Relaxed point defects in B4C (Cm)

Each is one defect in a periodic cell, named by the atoms that it adds and removes. Nearby atoms may have rearranged, and its site needn't be the most stable one. Unless it was free, the lattice is the bulk crystal's, which may come from another functional.

One interstitial H atom (B252C63H, atomic moments summing to 0.7 μB), relaxed in r2SCAN:
316
Lattice="1.4597 0 13.2627 -10.6987 -8.3913 -4.4219 10.6987 -8.3913 4.4219" pbc="T T T"
B -8.3 -9.281 -3.087
B -8.311 -7.483 -3.083
B -5.371 -9.767 -2.152
B -5.376 -7.016 -2.151
B -4.497 -11.189 -1.634
B -8.864 -8.386 -1.634
B -4.503 -5.595 -1.637
B -6.294 -11.188 -1.516
B -6.3 -5.593 -1.522
C -5.244 -8.391 -1.326
B -2.217 -5.596 -0.85
B -2.213 -11.188 -0.847
B -6.584 -8.393 -0.845
C -3.551 -11.189 -0.341
C -7.922 -8.39 -0.339
C -3.557 -5.595 -0.343
C -2.643 -13.986 -0.027
B -4.377 -8.391 -0.002
C -2.643 -8.392 -0.027
C -2.649 -2.798 -0.023
B 0.877 -15.342 0.521
B 0.872 -12.624 0.523
B -3.503 -12.549 0.522
B -7.873 -9.754 0.526
B -3.504 -9.828 0.523
B 0.873 -9.752 0.522
B -7.881 -7.031 0.522
B -3.503 -6.957 0.521
B 0.875 -7.034 0.523
B -3.53 -4.239 0.518
B 0.885 -4.163 0.523
B 0.887 -1.43 0.523
B -1.994 -14.886 1.343
B -1.993 -13.085 1.342
B 2.382 -12.089 1.341
B -6.364 -10.289 1.346
B 2.382 -10.288 1.341
B -1.994 -9.292 1.342
B -1.993 -7.491 1.342
B -6.372 -6.495 1.342
B 2.386 -6.501 1.339
B 2.396 -4.702 1.335
B -2.029 -3.709 1.342
B -2.028 -1.892 1.342
B -0.567 -15.868 1.433
B -0.571 -12.097 1.431
B -0.571 -10.279 1.431
B -4.946 -9.3 1.432
B -4.948 -7.482 1.431
B -0.568 -6.508 1.433
B -0.565 -4.695 1.436
B -0.561 -0.898 1.436
H -0.732 -2.751 2.023
B 0.949 -15.359 2.272
B -3.429 -12.563 2.271
B 0.945 -12.611 2.272
B 5.321 -12.563 2.267
B -7.803 -9.766 2.273
B -3.43 -9.813 2.272
B 0.946 -9.766 2.271
B 5.321 -9.814 2.268
B -7.809 -7.017 2.271
B -3.431 -6.969 2.271
B 0.948 -7.016 2.273
B 5.323 -6.969 2.27
B -3.453 -4.224 2.275
B 0.984 -4.168 2.275
B 5.326 -4.219 2.272
B 0.99 -1.424 2.276
B -2.554 -13.986 2.789
B 1.821 -11.188 2.788
B -2.555 -8.391 2.789
B 6.196 -8.391 2.785
B 1.832 -5.598 2.788
B -2.63 -2.8 2.831
B 0.024 -11.188 2.902
B -4.352 -8.391 2.901
B 4.399 -8.391 2.9
B 0.033 -5.589 2.906
C 1.073 -13.985 3.097
C -3.302 -11.188 3.097
C 5.447 -11.189 3.092
C -7.678 -8.391 3.098
C 1.073 -8.391 3.097
C -3.308 -5.596 3.099
C 5.454 -5.594 3.096
C 1.129 -2.796 3.106
B -0.303 -2.796 3.344
B -0.269 -13.986 3.576
B -4.644 -11.188 3.574
B 4.105 -11.189 3.573
B -9.023 -8.395 3.569
B -0.269 -8.39 3.576
B 8.481 -8.389 3.571
B -4.649 -5.599 3.58
B 4.113 -5.593 3.577
C -1.607 -13.986 4.08
C -5.981 -11.188 4.084
C 2.767 -11.188 4.08
C -1.607 -8.391 4.08
C 7.142 -8.391 4.079
C -5.989 -5.593 4.079
C 2.776 -5.594 4.082
C -1.602 -2.798 4.058
B 1.942 -13.986 4.419
C 3.675 -13.986 4.393
B -2.433 -11.188 4.419
C -0.699 -11.189 4.394
B 6.307 -11.188 4.415
B -6.809 -8.39 4.419
C -5.075 -8.391 4.393
B 1.942 -8.389 4.419
C 3.675 -8.391 4.393
B -2.428 -5.589 4.417
C -0.694 -5.59 4.394
B 6.322 -5.593 4.419
B 1.954 -2.796 4.428
C 3.687 -2.798 4.403
B -1.56 -12.625 4.943
B 2.813 -12.55 4.942
B -5.935 -9.827 4.944
B -1.559 -9.752 4.943
B 2.812 -9.827 4.943
B 7.17 -9.747 4.939
B -5.936 -6.955 4.942
B -1.558 -7.028 4.943
B 2.819 -6.955 4.943
B 7.194 -7.029 4.944
B 2.824 -4.232 4.949
B -1.548 -4.145 4.928
B -0.048 -15.886 5.762
B 4.319 -13.087 5.76
B -0.05 -12.089 5.762
B 5.73 -12.099 5.846
B -0.049 -10.288 5.762
B 5.732 -10.277 5.847
B -4.425 -9.29 5.762
B 4.319 -9.29 5.76
B -4.424 -7.489 5.761
B 4.327 -7.49 5.763
B -3.001 -6.5 5.849
B -0.049 -6.491 5.762
B -2.998 -4.68 5.844
B -0.045 -4.688 5.757
B 4.334 -3.697 5.768
B -0.045 -0.907 5.758
B 1.372 -14.896 5.851
B 1.371 -13.078 5.852
B -3.003 -12.098 5.852
B -3.003 -10.279 5.852
B -7.379 -9.3 5.852
B 1.371 -9.299 5.852
B -7.379 -7.482 5.852
B 1.373 -7.48 5.852
B 5.751 -6.503 5.852
B 5.753 -4.685 5.854
B 1.377 -3.705 5.853
B 1.378 -1.889 5.854
B -1.486 -12.611 6.692
B 2.888 -12.564 6.692
B -5.861 -9.813 6.692
B -1.485 -9.765 6.691
B 2.887 -9.813 6.693
B 7.249 -9.763 6.696
B -5.86 -6.968 6.69
B -1.485 -7.014 6.691
B 2.891 -6.968 6.692
B 7.267 -7.016 6.694
B -1.482 -4.167 6.684
B 2.895 -4.219 6.695
B 3.764 -13.986 7.209
B -0.61 -11.189 7.208
B -4.985 -8.391 7.208
B 3.764 -8.391 7.209
B -0.61 -5.59 7.206
B 3.772 -2.797 7.213
B 1.967 -13.986 7.322
B -2.406 -11.188 7.322
B 6.31 -11.188 7.321
B -6.782 -8.389 7.32
B 1.967 -8.39 7.322
B 10.734 -8.395 7.328
B -2.406 -5.589 7.318
B 6.347 -5.593 7.323
B 1.974 -2.796 7.325
C -1.356 -13.987 7.517
C -5.732 -11.188 7.519
C 3.015 -11.188 7.518
C -1.355 -8.39 7.517
C 7.392 -8.391 7.52
C -5.733 -5.593 7.517
C 3.021 -5.595 7.52
C -1.353 -2.797 7.519
B 1.672 -11.188 7.994
B -2.698 -8.388 7.991
B 6.051 -8.387 8.002
B 1.676 -5.59 7.991
C 0.335 -11.188 8.502
C -4.036 -8.391 8.499
C 4.71 -8.392 8.501
C 0.338 -5.592 8.5
B -0.487 -13.986 8.839
C 1.246 -13.987 8.815
B -4.859 -11.188 8.84
C -3.127 -11.189 8.814
B 3.88 -11.188 8.843
C 5.608 -11.189 8.815
C -7.504 -8.388 8.811
B -0.487 -8.389 8.839
C 1.246 -8.391 8.815
B 8.272 -8.395 8.839
C 10.005 -8.397 8.815
B -4.862 -5.593 8.837
C -3.128 -5.594 8.811
B 3.889 -5.594 8.841
C 5.623 -5.595 8.816
B -0.486 -2.796 8.841
C 1.248 -2.798 8.818
B 0.386 -15.424 9.363
B -3.987 -12.624 9.363
B 0.386 -12.55 9.364
B 4.757 -12.624 9.366
B -3.985 -9.752 9.362
B 0.385 -9.827 9.365
B 4.759 -9.752 9.365
B 9.149 -9.842 9.35
B -3.989 -7.03 9.362
B 0.387 -6.953 9.363
B 4.762 -7.03 9.365
B 9.143 -6.958 9.364
B -3.988 -4.157 9.359
B 0.386 -4.233 9.365
B 4.765 -4.159 9.365
B 0.387 -1.361 9.365
B 1.896 -14.887 10.184
B 1.895 -13.086 10.184
B -2.477 -12.089 10.182
B 6.271 -12.089 10.182
B -2.476 -10.288 10.181
B 6.271 -10.289 10.181
B 1.895 -9.291 10.185
B 1.897 -7.49 10.183
B -2.48 -6.494 10.181
B 6.274 -6.497 10.183
B -2.48 -4.693 10.181
B 6.274 -4.695 10.184
B 1.897 -3.698 10.186
B 1.897 -1.896 10.186
B -1.058 -14.896 10.272
B -1.057 -13.078 10.273
B 3.315 -12.097 10.274
B -5.427 -10.278 10.271
B 3.315 -10.279 10.275
B -1.057 -9.299 10.272
B 7.7 -9.306 10.265
B -1.057 -7.481 10.272
B 7.698 -7.486 10.271
B -5.432 -6.5 10.269
B 3.319 -6.503 10.274
B 3.321 -4.685 10.275
B -1.057 -3.706 10.274
B -1.057 -1.888 10.275
B 0.459 -15.408 11.113
B 0.46 -12.563 11.112
B 4.834 -12.61 11.113
B 0.458 -9.813 11.113
B 4.835 -9.766 11.112
B 9.215 -9.819 11.107
B 0.46 -6.968 11.113
B 4.837 -7.017 11.114
B 9.214 -6.972 11.112
B 0.46 -4.22 11.116
B 4.839 -4.172 11.113
B 0.46 -1.375 11.115
B 1.334 -13.986 11.63
B 5.71 -11.189 11.629
B 1.334 -8.391 11.63
B 10.089 -8.396 11.627
B 5.714 -5.595 11.63
B 1.337 -2.797 11.634
B -0.463 -13.985 11.743
B 3.912 -11.188 11.743
B -0.463 -8.39 11.743
B 8.292 -8.395 11.739
B 3.917 -5.595 11.743
B -0.462 -2.797 11.745
C 0.589 -11.188 11.938
C 4.965 -8.392 11.939
C 0.587 -5.594 11.943
B 3.622 -13.984 12.414
B 8.001 -11.188 12.41
B 3.622 -8.392 12.415
B 8 -5.597 12.413
B 3.625 -2.797 12.418
C 2.283 -13.984 12.92
C 6.662 -11.188 12.918
C 2.283 -8.392 12.921
C 11.037 -8.394 12.922
C 6.662 -5.595 12.921
C 2.286 -2.796 12.927
C 3.192 -11.189 13.236
C 7.57 -8.393 13.233
C 3.194 -5.597 13.233
B 1.461 -16.779 13.26
B 1.458 -11.188 13.261
B 5.837 -8.391 13.259
B 1.46 -5.596 13.261
B 6.709 -9.828 13.781
B 6.71 -6.956 13.783
B 8.218 -9.293 14.603
B 8.219 -7.492 14.603
B 5.266 -13.075 14.691
B 5.265 -9.301 14.691
B 5.266 -7.485 14.692
B 5.271 -3.707 14.693
C 11.286 -8.392 16.364

One interstitial Ag atom (AgB96C24, charge +3), loosely relaxed in r2SCAN:
121
Lattice="-4.8624 0 8.8413 -8.7532 -5.5942 -0.0008 8.7532 -5.5942 0.0008" pbc="T T T"
B 0.883 -9.759 0.514
B -3.494 -6.973 0.507
B 0.886 -7.049 0.515
B 5.158 -6.938 0.504
B -3.592 -4.269 0.496
B 0.895 -4.174 0.519
B 5.262 -4.241 0.509
B 0.901 -1.442 0.516
B -1.982 -9.304 1.328
B -1.983 -7.506 1.325
B -6.34 -6.501 1.334
B 2.368 -6.51 1.33
B -6.384 -4.703 1.326
B 2.41 -4.711 1.335
B -2.094 -3.812 1.261
B -2.095 -1.806 1.259
B -0.559 -10.272 1.416
B -4.93 -7.496 1.419
B 3.751 -7.492 1.402
B -0.561 -6.532 1.421
B -0.587 -4.759 1.381
B -5.001 -3.718 1.401
B 3.824 -3.719 1.422
B -0.582 -0.857 1.379
B -3.508 -4.254 2.246
B 0.951 -9.767 2.265
B -7.702 -7.009 2.304
B -3.418 -6.982 2.252
B 0.95 -7.037 2.266
B 5.244 -6.961 2.252
B 1.046 -4.199 2.309
B 5.338 -4.232 2.254
Ag -0.703 -2.807 2.532
B -2.533 -8.403 2.772
B -6.916 -5.578 2.791
B 1.835 -5.631 2.793
B -4.311 -8.404 2.884
B -8.716 -5.59 2.885
B 0.035 -5.62 2.89
B -4.475 -2.81 2.883
B -2.774 -2.812 2.893
C 1.082 -8.402 3.084
C -3.31 -5.617 3.081
C 5.444 -5.598 3.085
C 1.218 -2.804 3.173
B -0.261 -8.404 3.555
B -4.648 -5.593 3.553
B 4.105 -5.617 3.555
C -1.596 -8.403 4.071
C -5.977 -5.589 4.084
C 2.775 -5.621 4.084
C -1.94 -2.819 4.214
B -6.611 -8.403 4.407
C -4.967 -8.4 4.403
B 1.924 -8.403 4.419
C -9.469 -5.602 4.351
B -2.452 -5.623 4.401
C -0.721 -5.604 4.353
B 6.308 -5.596 4.401
C -5.117 -2.807 4.395
B 0.41 -2.785 4.729
B -1.557 -9.768 4.921
B -1.555 -7.04 4.92
B 2.807 -6.976 4.949
B -5.854 -6.925 4.946
B 2.893 -4.288 4.947
B -5.944 -4.236 4.946
B -1.64 -4.166 4.941
B -1.637 -1.466 4.945
B -8.863 -6.581 5.668
B -0.037 -6.481 5.726
B -8.789 -4.733 5.72
B -0.114 -4.639 5.671
B -2.984 -10.294 5.847
B -4.388 -9.313 5.77
B -7.297 -7.496 5.845
B -4.384 -7.501 5.771
B 1.362 -7.487 5.842
B -7.391 -3.723 5.841
B -4.446 -3.711 5.772
B 1.446 -3.706 5.843
B -4.445 -1.912 5.77
B -2.982 -6.516 5.852
B -3.037 -4.714 5.864
B -3.032 -0.909 5.864
B -5.818 -6.961 6.703
B -1.454 -7.015 6.668
B 2.875 -6.986 6.696
B 2.928 -4.251 6.702
B -10.212 -4.197 6.67
B -5.878 -4.227 6.694
B -1.515 -4.178 6.7
B -1.517 -1.442 6.7
B -4.972 -8.403 7.221
B -9.35 -5.643 7.187
B -0.592 -5.569 7.185
B -5.001 -2.809 7.219
B -6.757 -8.403 7.342
B -11.15 -5.605 7.321
B -2.4 -5.607 7.32
B -6.808 -2.81 7.32
C -1.342 -8.398 7.472
C -5.732 -5.604 7.514
C 3.019 -5.608 7.513
C -1.361 -2.81 7.508
B -2.682 -8.401 7.973
B -7.07 -5.582 8.013
B 1.683 -5.63 8.017
B -2.705 -2.809 7.992
C -4.02 -8.403 8.492
C -8.424 -5.619 8.477
C 0.328 -5.593 8.479
C -4.04 -2.807 8.506
C -7.499 -8.402 8.804
B -0.52 -8.401 8.815
C -11.868 -5.604 8.807
B -4.839 -5.614 8.817
C -3.116 -5.604 8.807
C -7.538 -2.81 8.81
B -0.482 -2.811 8.829
B -4.838 -0.006 8.814

One interstitial Ag atom (AgB96C24, charge -1), loosely relaxed in r2SCAN:
121
Lattice="-4.8624 0 8.8413 -8.7532 -5.5942 -0.0008 8.7532 -5.5942 0.0008" pbc="T T T"
B 0.024 -5.62 0.016
B 4.37 -2.802 0.012
B 5.294 -6.954 0.44
B 0.883 -9.75 0.527
B -3.516 -6.954 0.536
B 0.899 -7.045 0.541
B -3.499 -4.248 0.492
B 0.884 -4.169 0.516
B 5.235 -4.242 0.544
B 0.899 -1.434 0.505
B -1.951 -1.899 1.246
B 3.854 -7.457 1.296
B -6.356 -6.489 1.335
B 2.411 -6.491 1.349
B -6.362 -4.692 1.339
B 2.392 -4.701 1.342
B -1.976 -3.723 1.284
B -0.569 -10.284 1.426
B -2.02 -9.316 1.369
B -4.95 -7.485 1.44
B -2.008 -7.5 1.362
B -0.558 -6.522 1.446
B -0.557 -4.702 1.416
B -4.937 -3.696 1.374
B 3.798 -3.708 1.444
B -0.544 -0.914 1.396
B 5.408 -6.936 2.146
B -3.418 -4.22 2.229
B 0.963 -1.424 2.246
B 0.951 -9.767 2.273
B -3.458 -6.961 2.3
B 0.966 -7.027 2.287
B 5.265 -4.268 2.318
B 0.956 -4.18 2.259
B -2.474 -2.777 2.652
B -4.349 -2.708 2.691
B -2.575 -8.408 2.796
B -6.941 -5.607 2.785
B 1.821 -5.578 2.82
B -4.364 -8.403 2.92
B -8.733 -5.601 2.88
B 0.032 -5.608 2.894
C 1.09 -8.403 3.112
C 5.313 -5.668 3.103
C -3.362 -5.575 3.135
C 1.175 -2.797 3.062
B -0.154 -2.79 3.499
B -0.245 -8.404 3.594
B 3.911 -6.119 3.647
B -4.699 -5.46 3.734
C -5.146 -2.064 3.933
C -1.467 -2.774 4.011
C -1.598 -8.407 4.065
C -6.066 -5.667 4.09
C 2.662 -5.46 4.147
B -6.799 -8.375 4.438
C -5.067 -8.389 4.418
C -9.465 -5.589 4.368
B -2.417 -5.638 4.422
C -0.686 -5.621 4.386
B 6.255 -5.604 4.388
B -6.638 -2.796 4.361
Ag -3.423 -3.038 4.702
B -1.571 -9.768 4.913
B -1.539 -7.063 4.935
B -1.474 -4.209 4.935
B 2.816 -4.179 4.946
B -1.51 -1.396 4.92
B -5.937 -6.975 4.958
B 2.702 -6.788 4.993
B -5.955 -4.363 5.028
B -8.811 -4.689 5.723
B -3 -10.259 5.84
B -4.429 -9.292 5.77
B -4.425 -7.505 5.775
B 1.365 -7.518 5.842
B -8.79 -6.485 5.767
B -0.038 -6.531 5.761
B -0.02 -4.715 5.775
B -7.372 -3.732 5.811
B -7.38 -7.484 5.872
B -2.973 -6.564 5.859
B 1.38 -3.691 5.87
B -4.509 -1.7 5.868
B -3.007 -0.84 5.904
B -2.995 -4.83 5.973
B -4.559 -4.08 5.999
B -1.477 -9.769 6.661
B -5.865 -6.991 6.71
B -1.458 -7.047 6.684
B 2.831 -6.971 6.724
B -1.458 -4.206 6.709
B 2.893 -4.216 6.698
B -1.474 -1.417 6.685
B -5.998 -4.29 6.776
B -4.985 -8.399 7.223
B -9.354 -5.587 7.194
B -0.58 -5.619 7.205
B -5.007 -2.845 7.198
B -6.788 -8.401 7.344
B -11.135 -5.571 7.323
B -6.797 -2.824 7.318
B -2.354 -5.648 7.362
C -1.344 -8.415 7.485
C 3.028 -5.581 7.541
C -1.36 -2.807 7.512
C -5.741 -5.679 7.589
B -2.685 -8.406 7.978
B -7.078 -5.587 8.018
B 1.693 -5.567 7.995
B -2.705 -2.806 7.996
C -4.017 -8.393 8.504
C -8.43 -5.604 8.489
C 0.355 -5.575 8.477
C -4.044 -2.803 8.495
C -7.514 -8.395 8.833
B -13.591 -5.591 8.831
C -11.863 -5.584 8.808
C -3.109 -5.609 8.827
B -9.212 -2.806 8.777
C -7.504 -2.812 8.757

One interstitial Ag atom (AgB96C24, charge -3), loosely relaxed in r2SCAN:
121
Lattice="-4.8624 0 8.8413 -8.7532 -5.5942 -0.0008 8.7532 -5.5942 0.0008" pbc="T T T"
B 8.671 -5.596 0.008
B 0.859 -9.78 0.533
B 0.927 -7.055 0.461
B -3.496 -6.953 0.509
B 5.24 -6.909 0.472
B -3.526 -4.196 0.49
B 5.284 -4.243 0.475
B 0.921 -4.144 0.527
B 0.849 -1.436 0.555
B -0.536 -4.601 1.216
B -2.011 -3.62 1.249
B -1.987 -9.298 1.334
B -1.976 -7.509 1.33
B 2.441 -6.491 1.253
B 2.421 -4.688 1.315
B -2.013 -1.856 1.328
B -0.576 -10.281 1.443
B -4.958 -7.506 1.409
B 3.819 -7.456 1.367
B -6.395 -6.528 1.385
B -0.484 -6.549 1.38
B -6.392 -4.72 1.352
B -4.992 -3.666 1.384
B 3.834 -3.711 1.39
B -0.592 -0.903 1.449
B 1.093 -7.138 2.168
B -3.472 -6.993 2.229
B 5.298 -6.936 2.237
B -3.526 -4.169 2.214
B 5.325 -4.209 2.24
B -7.817 -4.193 2.3
B 0.986 -4.21 2.297
B 0.883 -1.478 2.339
B 1.959 -5.625 2.73
B -2.543 -8.398 2.781
B -6.927 -5.62 2.82
B -2.589 -2.727 2.777
B -4.355 -8.395 2.874
B -8.738 -5.597 2.914
C -3.53 -5.601 2.931
B -4.386 -2.77 2.868
B 0.365 -5.909 3.045
Ag -1.44 -5.082 2.998
C 1.062 -8.443 3.085
C 5.468 -5.574 3.077
C 0.955 -2.871 3.189
B 4.154 -5.57 3.599
B -0.219 -7.973 3.788
B -4.57 -5.537 3.886
B -0.347 -3.216 3.957
C -1.659 -8.42 4.081
C -6.014 -5.573 4.142
C 2.823 -5.592 4.097
C -1.725 -2.678 4.111
B -2.438 -11.159 4.425
C -5.085 -8.381 4.387
B 1.938 -8.386 4.407
C -0.167 -6.538 4.357
C -9.455 -5.56 4.403
C -5.091 -2.784 4.395
B 1.932 -2.792 4.428
B -2.848 -5.573 4.518
B -1.694 -6.994 4.844
B -1.589 -9.724 4.923
B 2.803 -4.217 4.948
B -1.567 -1.371 4.941
B 2.852 -6.963 4.956
B -5.945 -6.938 4.962
B -5.975 -4.216 4.977
B -1.682 -4.027 5
B -4.446 -9.29 5.761
B -4.433 -7.511 5.787
B -8.807 -6.455 5.764
B -8.824 -4.65 5.761
B -0.111 -4.478 5.8
B -4.463 -3.671 5.805
B -4.397 -1.9 5.776
B -3.017 -10.263 5.855
B -7.367 -7.445 5.869
B -3.021 -6.516 5.892
B 0.126 -6.302 5.875
B -3.096 -4.627 5.896
B -7.398 -3.648 5.874
B 1.365 -3.629 5.908
B -2.997 -0.879 5.866
B 1.45 -7.42 5.973
B -1.452 -6.958 6.641
B -1.504 -9.731 6.683
B -10.241 -6.967 6.693
B -5.857 -6.968 6.697
B -5.881 -4.198 6.717
B 2.88 -4.229 6.695
B -1.532 -4.091 6.72
B -5.77 -1.366 6.708
B -4.993 -8.406 7.215
B -9.376 -5.555 7.206
B -0.682 -5.507 7.209
B -4.964 -2.79 7.234
B -6.767 -8.377 7.338
B -11.179 -5.57 7.337
B -2.447 -5.546 7.303
B -6.743 -2.78 7.35
C -1.34 -8.339 7.482
B 1.486 -5.757 7.535
C -5.724 -5.598 7.511
C 2.973 -5.599 7.501
C -1.356 -2.714 7.543
B -2.681 -8.382 7.936
B -7.066 -5.575 7.991
B -2.686 -2.775 8
C 0.324 -5.571 8.45
C -4.009 -8.432 8.47
C -8.411 -5.571 8.488
C -4.017 -2.783 8.514
B -9.222 -8.382 8.827
C -7.494 -8.394 8.805
B -0.492 -8.357 8.799
C -11.914 -5.606 8.83
B -4.827 -5.611 8.807
C -3.099 -5.589 8.783
C -7.518 -2.737 8.792

One interstitial Ag atom (AgB96C24, charge -2, atomic moments summing to 0.6 μB), loosely relaxed in r2SCAN:
121
Lattice="-4.8624 0 8.8413 -8.7532 -5.5942 -0.0008 8.7532 -5.5942 0.0008" pbc="T T T"
C -7.026 -5.606 0.003
B -0.005 -0.008 0.022
B 0.952 -7.055 0.437
B 0.872 -9.769 0.541
B -3.491 -6.944 0.523
B 5.249 -6.921 0.485
B -3.526 -4.201 0.497
B 5.269 -4.219 0.502
B 0.937 -4.143 0.502
B 0.866 -1.45 0.56
B 2.458 -6.486 1.242
B -0.509 -4.623 1.211
B -2 -3.626 1.242
B -1.98 -9.293 1.346
B -1.961 -7.501 1.339
B 2.436 -4.681 1.303
B -2.004 -1.862 1.332
B -0.569 -10.285 1.442
B -4.95 -7.498 1.424
B 3.827 -7.456 1.372
B -6.389 -6.528 1.392
B -0.46 -6.545 1.353
B -6.39 -4.714 1.363
B -4.987 -3.668 1.392
B 3.836 -3.7 1.405
B -0.58 -0.908 1.447
B 1.113 -7.133 2.14
B 5.305 -6.936 2.245
B -3.523 -4.168 2.226
B 0.929 -9.784 2.301
B -3.458 -6.99 2.251
B 1.004 -4.206 2.271
B 5.332 -4.205 2.258
B 0.885 -1.484 2.34
B 1.967 -5.62 2.711
B -2.529 -8.392 2.8
B -6.957 -5.622 2.817
B -2.581 -2.727 2.786
B -4.349 -8.393 2.888
B 0.348 -5.861 2.922
B -8.752 -5.602 2.917
B -4.383 -2.767 2.875
C -3.517 -5.604 2.993
Ag -1.451 -5.008 3.005
C 1.054 -8.431 3.063
C 5.463 -5.575 3.084
C 0.965 -2.876 3.179
B 4.145 -5.576 3.602
B -0.242 -7.968 3.731
B -4.693 -5.562 3.742
B -0.33 -3.187 3.957
C -1.652 -8.434 4.11
C -6.061 -5.579 4.147
C 2.808 -5.592 4.089
C -1.714 -2.674 4.123
C -0.205 -6.506 4.215
B -2.449 -11.163 4.436
C -5.086 -8.382 4.392
B 1.917 -8.38 4.397
C -9.465 -5.568 4.41
C -5.095 -2.78 4.396
B 1.933 -2.802 4.425
B -2.776 -5.589 4.53
B -1.588 -9.742 4.936
B -1.686 -7.025 4.888
B 2.812 -6.957 4.948
B -5.959 -6.952 4.965
B -5.981 -4.207 4.968
B 2.797 -4.226 4.95
B -1.664 -4.018 5.014
B -1.579 -1.372 4.953
B -4.446 -9.287 5.765
B -4.447 -7.5 5.79
B -8.816 -6.469 5.771
B 0.014 -6.394 5.758
B -8.826 -4.668 5.765
B -0.108 -4.507 5.772
B -4.47 -3.667 5.8
B -4.436 -1.885 5.779
B -3.02 -10.265 5.866
B -7.383 -7.464 5.871
B 1.381 -7.457 5.91
B -3.045 -6.496 5.91
B -3.08 -4.627 5.901
B -7.41 -3.667 5.864
B 1.365 -3.655 5.901
B -3.015 -0.88 5.878
B -1.475 -6.981 6.639
B -1.5 -9.741 6.691
B -10.249 -6.976 6.703
B -5.871 -6.968 6.698
B 2.896 -6.957 6.704
B -5.89 -4.198 6.706
B 2.88 -4.217 6.703
B -1.526 -4.097 6.721
B -4.997 -8.399 7.216
B -9.376 -5.566 7.214
B -0.619 -5.519 7.15
B -5.001 -2.783 7.23
B -6.774 -8.376 7.342
B -11.173 -5.576 7.348
B -2.406 -5.552 7.305
B -6.782 -2.78 7.33
C -1.336 -8.347 7.488
C -5.724 -5.594 7.501
C 3.029 -5.589 7.531
C -1.354 -2.727 7.554
B -2.682 -8.402 7.925
B 1.662 -5.591 7.932
B -7.064 -5.574 7.992
B -2.694 -2.773 7.987
C -4.007 -8.438 8.462
C -8.407 -5.573 8.496
C 0.331 -5.563 8.458
C -4.03 -2.778 8.495
B -9.223 -8.373 8.839
C -7.495 -8.382 8.816
B -0.492 -8.36 8.804
B -4.806 -5.614 8.782
C -3.072 -5.585 8.77
C -7.524 -2.749 8.787

One interstitial Ag atom (AgB96C24, atomic moments summing to 0.7 μB), loosely relaxed in r2SCAN:
121
Lattice="-4.8624 0 8.8413 -8.7532 -5.5942 -0.0008 8.7532 -5.5942 0.0008" pbc="T T T"
B 4.371 -8.38 0.006
B 0.848 -9.728 0.518
B 0.829 -7.069 0.516
B -3.394 -6.912 0.478
B 5.25 -6.95 0.526
B -3.508 -4.22 0.524
B 0.804 -4.2 0.499
B 5.287 -4.241 0.52
B 0.837 -1.403 0.501
B -1.965 -9.273 1.331
B -1.974 -7.491 1.339
B -4.791 -7.132 1.328
B -6.34 -6.306 1.296
B 2.346 -4.938 1.317
B -2.012 -3.695 1.34
B -2.003 -1.897 1.337
B -0.577 -10.255 1.42
B 3.8 -7.489 1.449
B 2.308 -6.627 1.374
B -0.598 -6.528 1.419
B -0.618 -4.71 1.418
B -6.406 -4.597 1.359
B -4.947 -3.686 1.441
B -0.594 -0.888 1.424
B 3.932 -4.306 1.588
Ag 2.521 -2.857 1.717
B -3.304 -9.877 2.32
B 0.907 -9.742 2.278
B 0.875 -7.058 2.281
B -3.398 -6.928 2.277
B 5.332 -6.947 2.284
B -3.437 -4.214 2.276
B 0.84 -4.247 2.301
B 0.871 -1.363 2.296
B -2.531 -8.385 2.786
B 1.74 -5.662 2.822
B -6.961 -5.55 2.793
B -2.578 -2.791 2.793
B -4.286 -8.384 2.938
B -8.76 -5.565 2.911
B -0.033 -5.637 2.913
B -4.353 -2.787 2.905
C 1.052 -8.402 3.12
C -3.272 -5.574 3.122
C 5.557 -5.623 3.135
B 4.095 -5.389 3.13
C 0.972 -2.794 3.179
B -4.639 -5.609 3.53
B -0.277 -8.394 3.613
B -0.359 -2.799 3.636
C 2.826 -5.579 3.987
C -1.616 -8.387 4.101
C -5.98 -5.589 4.058
C -1.684 -2.795 4.118
C -5.059 -8.382 4.407
B 1.96 -8.376 4.412
C -9.458 -5.587 4.413
B -2.437 -5.587 4.446
C -0.725 -5.603 4.408
C -5.067 -2.783 4.384
B 1.922 -2.799 4.457
B -2.433 -0.02 4.454
B -5.942 -6.951 4.936
B 2.861 -6.912 4.89
B 2.828 -4.254 4.902
B -5.925 -4.225 4.929
B -1.569 -9.752 4.958
B -1.571 -7.032 4.961
B -1.579 -4.157 4.971
B -1.561 -1.434 4.976
B -4.429 -9.297 5.755
B -4.433 -7.493 5.767
B 1.389 -7.46 5.827
B -8.801 -6.492 5.776
B -0.055 -6.493 5.767
B -8.802 -4.686 5.763
B -0.058 -4.696 5.767
B -7.373 -3.694 5.842
B -4.428 -3.69 5.758
B -4.423 -1.888 5.75
B -3.007 -10.277 5.858
B -7.381 -7.482 5.862
B -3.012 -6.503 5.867
B -3.013 -4.685 5.875
B 1.376 -3.717 5.853
B -3.005 -0.903 5.878
B -1.489 -9.757 6.7
B -5.87 -6.972 6.682
B -1.491 -7.018 6.702
B 2.897 -6.953 6.665
B -5.86 -4.216 6.676
B -1.49 -4.174 6.714
B 2.891 -4.227 6.666
B -1.485 -1.413 6.716
B -5 -8.398 7.192
B -9.362 -5.58 7.216
B -0.615 -5.596 7.221
B -5.004 -2.787 7.188
B -6.779 -8.405 7.312
B -11.164 -5.576 7.33
B -2.419 -5.61 7.335
B -6.789 -2.786 7.308
C -1.366 -8.387 7.532
C -5.728 -5.599 7.489
C 3.03 -5.586 7.501
C -1.341 -2.794 7.543
B -2.717 -2.799 7.919
B -2.717 -8.393 7.987
B -7.064 -5.56 7.967
B 1.687 -5.606 7.968
C -4.065 -8.399 8.478
C 0.359 -5.608 8.483
C -8.391 -5.543 8.475
C -4.052 -2.798 8.479
B -4.88 -11.166 8.827
C -7.507 -8.395 8.793
B -9.188 -8.333 8.836
C -11.906 -5.557 8.805
B -4.902 -5.626 8.825
C -3.175 -5.64 8.806
C -7.512 -2.787 8.811
